Relaxed structures from a DFT study of interstitial H near the interface of ZrO2/SiO2 on Si(001)

They can include metastable forms and reference structures, such as a clean host or a free molecule. Learned potentials proposed many of the starting structures, and made any amorphous part.

A periodic cell (H9O260Si244Zr66, charge -1), relaxed in HSE06:
579
Lattice="10.8885 10.8885 0 -10.8885 10.8885 0 1.0815 -0.3679 38.1182" pbc="T T T"
O -2.565 8.104 0.22
O -8.029 13.603 0.158
O 2.858 13.608 0.159
O -2.559 18.992 0.22
Si -1.425 9.26 0.294
Si -6.854 14.728 0.307
Si 4.034 14.732 0.304
Si -1.421 20.149 0.293
Si 1.6 1.718 0.434
Si 2.007 7.045 0.397
Si 1.601 12.609 0.436
Si 2.012 17.933 0.392
Si -3.685 6.968 0.519
Si -6.779 9.376 0.45
Si 4.106 9.38 0.455
Si -3.681 17.857 0.522
Si -1.709 3.565 0.641
Si -3.382 12.679 0.601
Si 7.509 12.678 0.597
Si -1.71 14.455 0.645
Si 0.246 8.142 1.573
Si -8.058 10.929 1.639
Si 2.828 10.936 1.646
Si 0.252 19.028 1.567
Si 3.025 5.45 1.737
Si -2.409 10.898 1.743
Si 8.479 10.897 1.739
Si -5.216 13.661 1.685
Si 5.673 13.665 1.677
Si 3.026 16.338 1.738
Si -2.581 5.379 1.82
Si -5.25 8.185 1.776
Si 5.637 8.186 1.773
Si -2.577 16.268 1.827
Si 0.106 2.752 1.872
Si 0.105 13.64 1.875
Si -1.106 6.785 3.015
Si -9.358 9.527 3.022
Si 1.53 9.528 3.028
Si -6.62 12.254 2.997
Si 4.273 12.266 2.997
Si -1.095 17.679 3.015
Si 1.563 4.144 3.09
Si -6.547 6.791 3.149
Si 4.343 6.789 3.147
Si -3.854 9.564 3.078
Si 7.039 9.562 3.073
Si 1.56 15.037 3.093
Si -1.102 1.284 3.212
Si -3.964 4.1 3.18
Si -1.107 12.177 3.219
Si -3.972 14.998 3.185
Si -7.976 8.183 4.41
Si -2.479 8.158 4.398
Si 2.915 8.183 4.412
Si -5.258 10.913 4.41
Si 5.63 10.917 4.398
Si -7.95 13.617 4.397
Si 2.928 13.619 4.404
Si -2.479 19.037 4.391
Si -2.537 2.701 4.459
Si 0.21 5.481 4.452
Si -10.632 10.829 4.52
Si 0.254 10.831 4.522
Si -2.545 13.596 4.463
Si 0.21 16.368 4.464
Si -5.246 5.458 4.56
Si 5.636 5.466 4.571
Si -1.152 4.084 5.795
Si 4.244 4.08 5.829
Si -3.83 6.827 5.828
Si 1.547 6.843 5.796
Si 7.05 6.837 5.83
Si -6.603 9.538 5.785
Si -1.152 9.493 5.826
Si 4.282 9.562 5.776
Si 6.984 12.244 5.802
Si -9.28 12.254 5.805
Si -3.914 12.252 5.812
Si 1.603 12.254 5.816
Si -1.163 14.981 5.804
Si 4.252 14.961 5.829
Si 1.566 17.726 5.804
Si -1.153 20.376 5.813
Si 2.858 5.443 7.132
Si 5.685 8.242 7.131
Si -2.526 10.885 7.138
Si 8.371 10.881 7.138
Si 0.215 2.717 7.157
Si -2.491 5.442 7.189
Si -5.225 8.186 7.162
Si 0.212 8.162 7.196
Si -7.937 10.902 7.186
Si 2.941 10.896 7.19
Si -5.257 13.624 7.17
Si 0.206 13.61 7.156
Si 5.638 13.607 7.165
Si -2.511 16.337 7.192
Si 2.908 16.353 7.16
Si 0.204 19.041 7.19
H 5.496 5.618 7.354
Si 4.506 6.597 8.315
Si -1.169 1.355 8.496
Si -3.886 4.074 8.521
Si 1.546 4.106 8.519
Si -6.594 6.803 8.514
Si -9.318 9.523 8.521
Si -3.858 9.542 8.528
Si 1.61 9.485 8.547
Si 7.031 9.56 8.528
Si -1.162 12.233 8.508
Si -6.572 12.262 8.549
Si 4.314 12.254 8.548
Si -3.901 14.975 8.53
Si 1.558 14.994 8.515
Si -1.137 6.8 8.561
Si -1.148 17.686 8.559
Si 3.054 8.07 9.784
Si 0.189 10.842 9.841
Si 2.957 2.784 9.866
Si -5.239 5.439 9.885
Si 0.217 5.442 9.922
Si -7.937 8.175 9.884
Si -2.517 8.171 9.903
Si 8.358 8.167 9.903
Si -5.192 10.907 9.898
Si 5.688 10.901 9.906
Si 11.058 10.862 9.856
Si -2.538 13.585 9.868
Si 8.352 13.588 9.881
Si 2.952 13.661 9.861
Si 0.207 16.323 9.912
Si 5.675 5.407 9.957
Si 1.564 1.376 11.098
Si 1.564 12.249 11.097
Si -1.2 4.082 11.223
Si -3.899 6.809 11.243
Si 1.623 6.836 11.212
Si -6.531 9.527 11.225
Si 4.336 9.491 11.192
Si -1.202 14.958 11.221
Si 1.585 17.701 11.244
Si 4.314 4.089 11.332
Si 6.996 6.81 11.275
Si -1.17 9.529 11.288
Si 9.702 9.529 11.288
Si -3.852 12.24 11.313
Si 7.025 12.24 11.313
Si 4.316 14.985 11.293
Si 2.979 10.95 12.413
Si -7.918 10.969 12.429
Si 0.175 2.65 12.462
Si 0.179 13.531 12.457
Si -2.551 5.457 12.601
Si 2.956 5.517 12.636
Si 0.237 8.155 12.589
Si -2.534 16.344 12.611
Si 2.967 16.396 12.632
Si 0.22 19.056 12.604
Si -5.205 8.171 12.661
Si 5.679 8.183 12.662
Si -2.551 10.839 12.721
Si 8.331 10.844 12.725
Si -5.206 13.6 12.697
Si 5.676 13.612 12.684
Si 1.529 4.04 13.74
Si 1.535 14.92 13.734
Si -9.219 9.599 13.769
Si 1.672 9.595 13.764
Si 4.276 12.192 13.945
Si -1.153 6.814 13.95
Si -6.607 12.191 13.965
Si -1.101 12.204 13.955
Si 9.785 12.207 13.955
Si -1.146 17.698 13.969
Si -6.634 6.911 14.08
Si 4.256 6.915 14.08
Si -3.87 15.004 14.056
Si 7.011 15.005 14.051
Si -3.879 9.469 14.177
Si 7.004 9.475 14.181
Si 2.621 2.514 15.098
Si 0.037 5.172 15.092
Si 2.626 13.398 15.095
Si 0.054 16.057 15.098
Si 0.564 0.182 15.187
Si -2.167 2.963 15.218
Si -7.609 8.768 15.243
Si 3.284 8.773 15.242
Si 0.568 11.066 15.182
Si -2.159 13.851 15.22
Si -5.029 5.76 15.348
Si 5.861 5.763 15.347
Si -5.789 10.387 15.259
Si 5.099 10.401 15.256
Si -2.642 7.836 15.494
Si 8.245 7.842 15.499
O 1.563 1.39 15.636
O 1.567 12.276 15.632
O -1.057 4.081 15.704
O -1.041 14.964 15.704
O -3.822 6.758 15.805
O 7.069 6.759 15.805
H 0.815 5.797 16.185
H 0.841 16.668 16.192
O 3.043 3.319 16.448
O 3.043 14.204 16.446
O 0.324 10.25 16.59
O -2.712 13.093 16.562
O 8.167 13.094 16.56
O 0.322 21.139 16.592
O 2.504 8.661 16.719
H -5.51 10.806 16.663
H 5.37 10.836 16.657
O 2.499 19.544 16.718
O 5.142 5.393 16.766
O 5.14 16.28 16.766
O -1.976 8.094 16.989
O -1.978 18.987 16.994
Si 1.297 9.369 17.558
Si 1.296 20.258 17.561
Si 2.585 3.391 17.993
Si 2.585 14.277 17.991
O -4.41 14.43 17.978
O 6.477 14.431 17.984
O 1.072 4.004 18.13
O -0.846 5.936 18.053
Si -3.016 13.616 18.058
Si 7.871 13.615 18.058
O 1.072 14.89 18.131
O -0.842 16.826 18.05
Si 5.319 4.647 18.174
Si -1.093 7.526 18.234
Si 5.317 15.535 18.175
Si -1.093 18.415 18.236
O 0.345 8.262 18.255
O 0.344 19.153 18.259
O -1.659 3.496 18.538
O -1.66 14.389 18.54
O -8.241 12.805 18.625
O 2.648 12.802 18.624
O 3.828 4.21 18.669
Si -0.384 4.514 18.69
O -8.914 10.27 18.725
O 1.97 10.268 18.727
O 3.826 15.097 18.669
Si -0.383 15.404 18.69
O -3.387 12.403 19.036
O 7.502 12.4 19.034
O -4.961 5.574 19.359
O 5.932 5.572 19.358
Si 2.054 11.65 19.564
Si -8.834 11.651 19.564
O -1.855 7.777 19.677
O -1.855 18.662 19.679
O 0.551 1.245 19.959
O 0.551 12.135 19.959
O -4.243 10.116 20.055
O 6.646 10.115 20.055
O -0.176 4.741 20.271
Si -3.355 11.462 20.331
Si 7.534 11.461 20.33
O -0.176 15.633 20.27
O -1.773 11.141 20.558
O 9.115 11.14 20.558
Si -4.521 5.208 20.874
O -7.96 11.485 20.912
O 2.928 11.484 20.912
Si -4.52 16.095 20.875
Si -0.498 1.028 21.142
Si -0.498 11.917 21.142
O -3.074 4.566 21.16
O -3.073 15.454 21.163
Si -1.688 8.009 21.276
Si -1.688 18.897 21.278
Zr -4.914 8.823 21.367
Zr 5.975 8.822 21.367
O -5.609 15.061 21.52
O 5.279 15.061 21.52
O -4.54 6.674 21.582
O 6.348 6.673 21.582
O -0.52 8.962 21.679
O -3.831 12.13 21.716
O 7.058 12.129 21.715
O -0.52 19.851 21.679
O 3.253 5.777 21.769
O 3.253 16.666 21.768
Zr -1.173 4.477 21.884
Zr -1.171 15.366 21.884
O -0.856 2.417 21.963
O 4.135 8.25 21.98
O -6.753 8.25 21.979
O -0.856 13.306 21.964
O -1.568 6.602 22.13
O -3.04 8.583 22.079
O 7.849 8.582 22.08
O -1.567 17.491 22.133
O 2.85 3.169 22.242
O 2.85 14.058 22.242
Si 3.893 4.384 22.284
O 1.546 7.696 22.263
Si 3.892 15.273 22.284
O 1.546 18.584 22.263
O 0.171 0.293 22.426
O 0.17 11.182 22.427
Si 3.015 7.199 22.481
Si 3.016 18.088 22.481
O -5.503 10.291 22.664
O 5.387 10.29 22.664
Zr -7.755 11.935 22.825
Zr 3.133 11.935 22.825
O 0.389 4.81 23.237
Zr 0.69 9.239 23.219
O 0.389 15.699 23.237
Zr 0.69 20.128 23.219
Zr -3.313 6.648 23.403
O -8.302 9.976 23.374
O 2.586 9.976 23.374
Zr -3.313 17.535 23.404
Zr -4.311 11.766 23.613
Zr 6.577 11.765 23.612
O -6.016 12.835 23.674
O 4.873 12.834 23.674
O 1.604 1.832 23.824
O 1.604 12.72 23.824
O 3.856 4.605 23.938
O -4.423 5.035 23.943
O 3.856 15.494 23.938
O -4.423 15.923 23.944
O -2.038 4.892 24.024
O -2.038 15.78 24.025
Zr -0.455 1.558 24.054
O 3.344 7.219 24.147
O -5.006 7.63 24.147
O 5.882 7.629 24.148
Zr -0.456 12.446 24.054
O -2.477 12.902 24.1
O 8.412 12.903 24.099
O 3.344 18.108 24.146
Zr -6.452 9.22 24.235
Zr 4.436 9.219 24.235
Zr 1.85 3.844 24.255
Zr 1.85 14.732 24.255
Zr -0.469 6.042 24.829
O 0.57 7.85 24.784
Zr -0.469 16.93 24.829
O 0.57 18.738 24.784
O -2.171 7.459 24.873
O -0.25 10.637 24.852
O 10.638 10.638 24.851
O -2.171 18.347 24.874
O -4.656 10.176 24.988
O 6.232 10.176 24.988
Zr 5.031 5.947 25.105
Zr -3.379 14.526 25.145
Zr 7.509 14.526 25.144
Zr 5.031 16.836 25.105
O -7.175 11.213 25.2
O 3.714 11.213 25.201
O 0.113 3.083 25.359
O 0.113 13.972 25.359
O 1.374 5.496 25.557
O -4.315 12.591 25.625
O 6.574 12.591 25.624
O 1.374 16.384 25.557
Zr -6.355 13.093 25.824
Zr 4.533 13.093 25.824
O 2.712 3.033 25.996
O 2.712 13.922 25.996
Zr 2.139 7.325 26.14
O -7.181 8.773 26.142
O 3.708 8.773 26.142
O -5.3 14.916 26.06
O 5.589 14.916 26.059
Zr 2.139 18.213 26.139
O -4.19 6.287 26.456
O 6.699 6.287 26.456
O 3.751 6.038 26.638
O -2.285 9.779 26.633
O 8.604 9.779 26.632
O 3.751 16.927 26.638
O -1.107 6.018 26.707
O -1.107 16.906 26.707
Zr -2.586 7.596 26.885
Zr 8.303 7.596 26.886
Zr -0.366 10.434 26.919
Zr 10.523 10.434 26.919
Zr -4.079 10.669 26.868
Zr 6.81 10.668 26.868
O 1.476 0.795 27.004
O -2.897 3.764 27.042
O 1.286 9.141 27.013
Zr -7.857 10.475 27.04
Zr 3.031 10.475 27.04
O 1.476 11.683 27.005
O -2.898 14.652 27.043
O 1.286 20.029 27.013
O -0.951 1.475 27.171
O -0.952 12.363 27.171
Zr 0.942 2.738 27.264
Zr 0.941 13.626 27.264
O -6.172 11.794 27.467
O 4.716 11.794 27.467
O -4.395 8.851 27.699
O 6.493 8.851 27.699
Zr -4.384 4.925 28.023
Zr -4.384 15.814 28.023
O -0.908 7.957 28.136
O -0.908 18.846 28.136
O 1.897 6.882 28.192
O 1.897 17.771 28.191
O -0.494 3.94 28.329
O -3.622 12.042 28.306
O 7.266 12.042 28.305
O -0.494 14.828 28.329
O 2.255 3.772 28.453
Zr -1.994 13.392 28.547
Zr 8.894 13.392 28.546
O 2.255 14.66 28.452
Zr 3.363 5.48 28.642
O -5.971 14.573 28.604
O 4.918 14.573 28.603
Zr 3.363 16.368 28.641
O -2.856 6.196 28.675
O -2.856 17.085 28.675
Zr -0.924 5.889 28.881
Zr -0.925 16.777 28.882
O -5.679 6.407 28.986
O 5.209 6.407 28.986
O -8.088 9.695 29.023
O 2.801 9.694 29.023
O -0.262 10.348 29.018
O 10.626 10.349 29.018
Zr 0.836 8.531 29.131
Zr 0.836 19.419 29.131
Zr -5.281 12.78 29.354
Zr 5.607 12.779 29.353
O 0.89 1.892 29.529
Zr -5.104 8.342 29.545
Zr 5.784 8.342 29.545
O 0.89 12.78 29.529
O -3.584 14.36 29.562
O 7.305 14.36 29.561
O -5.476 10.509 29.811
O 5.412 10.509 29.811
O -7.159 12.411 30.035
O 3.729 12.411 30.035
O 0.161 6.969 30.259
O 0.162 17.858 30.259
Zr 2.344 2.975 30.362
O -1.645 12.752 30.434
O 9.244 12.752 30.433
Zr 2.343 13.863 30.361
O 2.872 5.114 30.52
O 2.871 16.003 30.519
O -3.499 8.237 30.55
O 7.389 8.235 30.55
Zr -7.273 10.374 30.681
Zr 3.616 10.374 30.681
Zr -0.001 11.383 30.753
Zr 10.887 11.383 30.753
O -1.33 4.642 30.934
O -1.331 15.53 30.934
O 0.923 9.377 31.044
O 0.923 20.265 31.044
O -6.444 8.501 31.071
O 4.444 8.501 31.071
O -5.035 13.392 31.419
O 5.853 13.391 31.417
Zr -2.964 14.146 31.574
Zr 7.925 14.146 31.573
O 1.951 0.879 31.773
O 1.95 11.767 31.773
O 1.07 3.696 31.855
O 1.07 14.585 31.854
Si -3.172 8.43 32.119
Si 7.717 8.429 32.119
O 3.529 3.409 32.223
Si -0.297 4.508 32.156
O 3.529 14.298 32.221
Si -0.297 15.396 32.156
O -3.807 4.946 32.266
Zr 0.28 7.902 32.332
O -3.807 15.834 32.269
Zr 0.281 18.79 32.331
O 2.429 7.227 32.435
O -1.707 7.88 32.373
O 2.429 18.116 32.434
O -1.707 18.768 32.373
O -3.424 9.972 32.504
O 7.464 9.972 32.502
O -1.007 10.987 32.455
O 9.881 10.988 32.454
Zr 2.531 5.198 32.645
Zr 2.531 16.086 32.643
Si -6.053 13.498 32.69
Si 4.836 13.498 32.688
O 0.355 5.84 32.779
O -3.057 12.613 32.809
O 7.831 12.614 32.807
O 0.355 16.728 32.779
O -4.358 7.604 32.944
O 6.532 7.604 32.945
O -7.688 9.858 32.873
O 3.201 9.858 32.873
Si -2.473 11.15 33.113
Si 8.415 11.15 33.111
O -6.637 12.021 33.052
O 4.251 12.022 33.052
O 4.755 5.968 33.157
Zr -6.812 7.979 33.16
Zr 4.077 7.979 33.161
Si -8.147 11.383 33.161
Si 2.741 11.383 33.162
O 4.755 16.856 33.155
O -1.09 3.614 33.285
Si -4.49 5.957 33.289
Si 6.399 5.957 33.292
O -1.089 14.501 33.285
O -5.455 14.197 34.035
O 5.433 14.197 34.033
O 0.294 8.727 34.132
O 0.296 19.614 34.131
O 1.923 0.798 34.483
O 1.924 11.686 34.484
O 2.437 5.235 34.599
O 2.438 16.121 34.597
O -3.681 5.847 34.698
O -2.617 10.972 34.733
O 8.27 10.972 34.731
O -3.681 16.737 34.701
Si -0.885 3.448 34.94
Si -0.885 14.335 34.941
O 3.418 7.636 35.006
O 3.419 18.521 35.005
O 0.636 2.889 35.29
O 0.636 13.776 35.29
O -1.625 7.466 35.44
O -2.079 13.399 35.449
O 8.809 13.399 35.447
O -1.624 18.353 35.441
O 3.494 2.529 35.519
O -1.247 4.914 35.501
O 3.494 13.417 35.518
O -1.246 15.802 35.5
Si 1.966 1.946 35.639
Si 2.446 6.475 35.638
Si -0.137 8.146 35.57
Si 1.966 12.835 35.64
Si -5.77 13.678 35.567
Si 5.118 13.679 35.565
Si 2.446 17.36 35.636
Si -0.136 19.033 35.569
Si -2.397 6.063 35.681
O -4.673 12.462 35.7
O 6.215 12.464 35.699
Si -2.395 16.951 35.683
Si -3.062 12.141 35.758
Si 7.826 12.141 35.756
O 0.941 6.997 35.916
O 0.942 17.884 35.915
O -0.085 9.217 36.814
O -5.45 14.672 36.817
O 5.437 14.676 36.814
O -0.081 20.105 36.812
O 1.885 1.24 37.092
O 2.87 5.907 37.095
O 1.887 12.13 37.094
O 2.871 16.79 37.093
O -3.029 6.005 37.171
O -3.024 16.891 37.174
O -2.728 11.685 37.257
O 8.159 11.685 37.255
H -0.158 3.619 37.425
H -5.045 9.582 37.36
H 5.829 9.587 37.359
H -0.157 14.501 37.427
O -6.771 7.872 38.08
O 4.104 7.883 38.091
